Relaxed structures: R-3 ZnSnF6(01-12) on P63mc GaN(11-20)

1 cell of ZnSnF6(01-12) on 1 of GaN(11-20), with [2-1-10] along [0001]; the film is strained by +3.6% and +0.5% in the plane and +0.1% along its normal. The learned potential PET-MAD placed the film on the substrate, for up to three pairs of terminations. DFT then relaxed up to 6 Å on each side of the interface, with the rest of the substrate held and the rest of the film rigid, and the same atoms of each slab alone.

The interface (30 F, 24 Ga, 24 N, 5 Sn and 5 Zn atoms), relaxed in r2SCAN+rVV10:
88
Lattice="5.1828 0 0 0 5.512 0 0 0 50.4" pbc="T T F"
N 3.25 0.934 7.086
N 0.658 4.575 7.087
Ga 5.057 0.725 7.314
Ga 2.465 4.783 7.312
Ga 2.592 1.857 8.635
Ga 5.181 3.653 8.634
N 0.642 1.835 8.673
N 3.233 3.675 8.673
N 3.223 0.927 10.262
Ga 5.177 0.911 10.29
N 0.632 4.583 10.262
Ga 2.586 4.6 10.29
N 0.639 1.837 11.857
Ga 2.591 1.837 11.857
Ga 0 3.675 11.857
N 3.23 3.675 11.857
Ga 0 0.919 13.448
N 3.23 0.919 13.448
N 0.639 4.593 13.448
Ga 2.591 4.593 13.448
N 0.639 1.837 15.039
Ga 2.591 1.837 15.039
Ga 0 3.675 15.039
N 3.23 3.675 15.039
Ga 0 0.919 16.631
N 3.23 0.919 16.631
N 0.639 4.593 16.631
Ga 2.591 4.593 16.631
N 0.639 1.837 18.222
Ga 2.591 1.837 18.222
Ga 0 3.675 18.222
N 3.23 3.675 18.222
Ga 0.003 0.918 19.815
N 3.234 0.919 19.805
N 0.642 4.595 19.8
Ga 2.593 4.595 19.811
N 0.642 1.831 21.416
Ga 2.596 1.847 21.383
N 3.228 3.683 21.403
Ga 5.179 3.67 21.375
Ga 0.014 0.893 23.016
N 3.248 0.926 22.966
N 0.639 4.582 22.951
Ga 2.584 4.609 23.015
Ga 2.621 1.93 24.474
Ga 5.108 3.624 24.476
N 0.708 1.851 24.599
N 3.22 3.712 24.593
F 0.592 4.886 25.681
F 3.564 0.81 25.778
Sn 0.357 1.285 26.627
Zn 2.842 4.258 26.583
F 4.558 3.025 26.743
F 1.834 2.604 26.974
F 1.792 0.183 27.503
F 4.593 0.907 28.308
F 3.299 3.979 28.583
F 1.546 2.037 29.808
F 0.895 4.71 29.9
Zn 5.099 0.91 30.318
Sn 2.52 3.682 30.346
F 4.133 2.628 30.834
F 3.472 5.336 30.86
F 0.652 0.682 32.184
F 1.799 3.451 32.165
F 3.522 1.52 33.513
F 4.166 4.316 33.486
Sn 5.118 0.457 34.018
Zn 2.525 3.214 34.017
F 0.881 2.115 34.545
F 1.542 4.918 34.519
F 4.39 0.23 35.85
F 3.244 2.973 35.869
F 1.575 1.095 37.172
F 0.931 3.81 37.198
Sn 2.526 2.747 37.703
Zn 5.117 5.505 37.702
F 4.113 1.678 38.219
F 3.487 4.4 38.225
F 1.767 2.548 39.509
F 0.574 5.297 39.635
F 3.614 0.789 41.009
F 4.165 3.474 40.982
Zn 2.54 2.401 41.325
Sn 5.163 5.134 41.533
F 1.596 4.013 41.916
F 1.063 1.255 41.962
F 4.478 4.982 43.298

The strained slab of R-3 ZnSnF6(01-12) alone (30 F, 5 Sn and 5 Zn atoms), relaxed in r2SCAN+rVV10:
40
Lattice="5.1828 0 0 0 5.512 0 0 0 32" pbc="T T F"
F 0.555 1.447 6.715
F 3.462 2.419 8.124
F 3.996 5.183 8.075
Sn 5.079 1.302 8.483
Zn 2.527 4.038 8.728
F 1.443 0.141 9.001
F 0.892 2.958 9.026
F 4.487 1.138 10.379
F 3.293 3.885 10.537
F 1.593 2.04 11.814
F 0.965 4.756 11.818
Zn 5.128 0.936 12.285
Sn 2.546 3.689 12.347
F 4.155 2.639 12.824
F 3.494 5.348 12.85
F 0.674 0.694 14.174
F 1.821 3.463 14.155
F 3.544 1.531 15.503
F 4.188 4.328 15.476
Sn 5.139 0.469 16.008
Zn 2.547 3.226 16.007
F 0.902 2.127 16.535
F 1.563 4.93 16.509
F 4.412 0.241 17.84
F 3.265 2.984 17.859
F 1.596 1.106 19.161
F 0.952 3.822 19.188
Zn 5.138 0.004 19.692
Sn 2.548 2.759 19.693
F 4.134 1.69 20.209
F 3.508 4.412 20.215
F 1.788 2.559 21.499
F 0.595 5.309 21.625
F 3.635 0.801 22.999
F 4.186 3.486 22.972
Zn 2.562 2.413 23.314
Sn 0.002 5.145 23.523
F 1.617 4.024 23.906
F 1.085 1.267 23.952
F 4.499 4.993 25.288
